Relaxed surfaces of CuSn2S4 (P4332)

Miller indices refer to the conventional cell with roughly a = 10.6 Å. A slab's termination, or an adsorbate's site, needn't be the most stable one. Unless it was free, the lattice is the bulk crystal's, which may come from another functional.

A (111) slab (16 Cu, 64 S and 32 Sn atoms), relaxed in r2SCAN+rVV10 with the first 44 atoms held:
112
Lattice="14.9572 0 0 7.4786 12.9533 0 0 0 26.4925" pbc="T T F"
S 1.93 1.115 11.579
S 13.027 1.114 11.579
S 7.479 4.318 11.617
S 7.479 10.724 11.579
S 9.265 1.031 11.686
S 15.093 4.24 11.739
S 3.739 4.414 11.686
S 9.432 7.508 11.686
S 11.083 10.716 11.739
S 18.696 10.951 11.739
S 5.684 1.193 11.799
S 11.082 4.326 11.799
S 5.67 7.435 11.799
S 16.767 7.435 11.8
S 13.013 7.669 11.8
S 15.092 10.803 11.8
Cu 11.129 2.108 12.447
Cu 3.739 2.261 12.447
Cu 7.567 8.584 12.447
Cu 14.957 8.636 12.592
Sn 0 0 13.246
Sn 7.441 0 13.246
Sn 11.236 6.444 13.246
Sn 3.758 6.509 13.246
Cu 7.479 4.318 13.901
Cu 15.046 4.369 14.046
Cu 11.218 10.692 14.046
Cu 18.608 10.846 14.046
S 7.614 2.151 14.692
S 5.534 5.284 14.692
S 9.288 5.518 14.692
S 13.148 5.519 14.693
S 18.561 8.628 14.693
S 13.162 11.76 14.693
S 11.217 2.003 14.754
S 3.604 2.237 14.754
S 16.91 5.445 14.807
S 11.218 8.539 14.807
S 7.614 8.713 14.754
S 16.743 11.922 14.807
S 14.958 2.229 14.914
S 14.957 8.636 14.875
S 9.409 11.838 14.914
S 20.505 11.839 14.914
Sn 14.973 4.327 7.055
Sn 7.494 4.356 7.13
S 13.237 3.126 8.572
S 15.143 6.449 8.599
S 5.653 3.273 8.718
S 9.311 3.259 8.709
S 16.782 3.285 8.714
S 11.069 6.52 8.664
S 9.41 9.722 8.701
S 18.677 12.859 8.683
S 0.023 0.006 8.759
Cu 11.243 2.097 8.777
S 7.469 6.442 8.762
S 3.756 6.487 8.832
S 13.065 9.724 8.782
S 16.873 9.699 8.803
S 20.492 9.7 8.758
S 11.269 12.859 8.757
S 14.92 12.929 8.804
Cu 3.72 2.093 8.875
Cu 7.478 8.722 9.028
Cu 14.957 8.672 9.03
Sn 11.218 8.651 10.092
Sn 9.37 11.827 10.105
Sn 16.861 11.841 10.107
Sn 20.551 11.854 10.1
Sn 7.475 2.109 10.209
Sn 14.954 2.132 10.233
Sn 5.597 5.424 10.218
Sn 9.408 5.418 10.206
Sn 13.096 5.425 10.195
Sn 16.804 5.413 10.215
Sn 18.698 8.717 10.233
Sn 13.035 11.793 10.238
Sn 11.214 4.346 16.155
Sn 5.602 1.047 16.293
Sn 1.871 1.053 16.267
Sn 9.31 1.061 16.272
Sn 13.099 1.05 16.251
Sn 3.747 4.323 16.27
Sn 5.655 7.616 16.252
Sn 9.332 7.596 16.389
Sn 13.108 7.593 16.413
Sn 16.787 7.592 16.405
Sn 7.495 10.758 16.397
Sn 14.942 10.773 16.418
Cu 18.732 10.768 17.438
Cu 11.178 10.749 17.528
Cu 14.951 4.316 17.63
S 14.934 0.031 17.72
S 9.371 3.183 17.749
Cu 7.47 4.347 17.657
S 3.767 6.493 17.656
S 7.453 6.529 17.678
S 11.211 6.469 17.725
S 5.651 9.665 17.728
S 16.816 9.72 17.742
S 11.22 0.078 17.752
S 1.936 3.201 17.777
S 13.023 3.167 17.766
S 14.951 6.508 17.774
S 9.283 9.673 17.808
S 13.101 9.723 17.772
S 15.099 12.91 17.807
S 3.57 0.045 17.899
S 5.477 3.352 17.887
Sn 3.735 2.148 19.434
Sn 11.188 2.186 19.367

A (111) slab (16 Cu, 64 S and 32 Sn atoms), relaxed in r2SCAN+rVV10 with the first 44 atoms held:
112
Lattice="14.9572 0 0 7.4786 12.9533 0 0 0 25.8379" pbc="T T F"
S 1.93 1.115 11.579
S 13.027 1.114 11.579
S 7.479 4.318 11.617
S 7.479 10.724 11.579
S 9.265 1.031 11.686
S 15.093 4.24 11.739
S 3.739 4.414 11.686
S 9.432 7.508 11.686
S 11.083 10.716 11.739
S 18.696 10.951 11.739
S 5.684 1.193 11.799
S 11.082 4.326 11.799
S 5.67 7.435 11.799
S 16.767 7.435 11.8
S 13.013 7.669 11.8
S 15.092 10.803 11.8
Cu 11.129 2.108 12.447
Cu 3.739 2.261 12.447
Cu 7.567 8.584 12.447
Cu 14.957 8.636 12.592
Sn 0 0 13.246
Sn 7.441 0 13.246
Sn 11.236 6.444 13.246
Sn 3.758 6.509 13.246
Cu 7.479 4.318 13.901
Cu 15.046 4.369 14.046
Cu 11.218 10.692 14.046
Cu 18.608 10.846 14.046
S 7.614 2.151 14.692
S 5.534 5.284 14.692
S 9.288 5.518 14.692
S 13.148 5.519 14.693
S 18.561 8.628 14.693
S 13.162 11.76 14.693
S 11.217 2.003 14.754
S 3.604 2.237 14.754
S 16.91 5.445 14.807
S 11.218 8.539 14.807
S 7.614 8.713 14.754
S 16.743 11.922 14.807
S 14.958 2.229 14.914
S 14.957 8.636 14.875
S 9.409 11.838 14.914
S 20.505 11.839 14.914
Sn 15.022 4.298 7.011
Sn 11.169 10.748 7.011
Sn 18.681 10.86 7.011
Sn 7.479 4.318 7.127
S 13.262 3.101 8.503
S 15.181 6.424 8.51
Cu 14.957 8.636 8.481
S 12.93 9.547 8.51
S 16.76 9.935 8.51
S 20.598 9.934 8.503
S 11.012 12.871 8.503
S 7.663 0.13 8.689
Cu 3.724 2.141 8.66
Cu 11.241 2.154 8.66
S 5.676 3.244 8.727
S 9.309 3.294 8.727
S 16.756 3.276 8.715
S 3.76 6.252 8.689
S 7.45 6.415 8.727
S 11.013 6.571 8.689
Cu 7.471 8.658 8.66
S 9.416 9.758 8.715
S 18.7 12.873 8.715
S 0 0 8.81
Sn 7.466 2.1 10.223
Sn 14.945 2.148 10.232
Sn 5.565 5.437 10.223
Sn 9.405 5.416 10.223
Sn 13.099 5.408 10.164
Sn 16.822 5.431 10.215
Sn 11.25 8.623 10.215
Sn 18.681 8.64 10.164
Sn 9.345 11.89 10.232
Sn 13.092 11.859 10.164
Sn 16.8 11.853 10.215
Sn 20.582 11.869 10.232
Sn 5.544 1.113 16.232
Sn 11.221 4.245 16.232
Sn 5.67 7.595 16.232
Sn 1.88 1.108 16.388
Sn 9.397 1.078 16.394
Sn 13.058 1.074 16.388
Sn 3.713 4.276 16.394
Sn 9.325 7.599 16.394
Sn 13.121 7.579 16.406
Sn 16.79 7.573 16.406
Sn 7.498 10.771 16.388
Sn 14.961 10.754 16.406
Cu 7.479 4.318 17.254
Cu 14.944 4.276 17.336
Cu 11.188 10.827 17.336
Cu 18.739 10.804 17.336
S 5.613 3.206 17.625
S 9.375 3.258 17.625
S 7.448 6.49 17.625
S 0 0 17.746
S 7.423 0.035 17.654
S 3.783 0.06 17.674
S 13.014 3.246 17.674
S 11.215 6.411 17.654
S 3.798 6.507 17.654
S 14.954 6.462 17.714
S 5.639 9.648 17.674
S 13.077 9.725 17.714
S 16.841 9.719 17.714
S 11.209 0.03 17.77
S 1.901 3.231 17.77
S 9.327 9.692 17.77
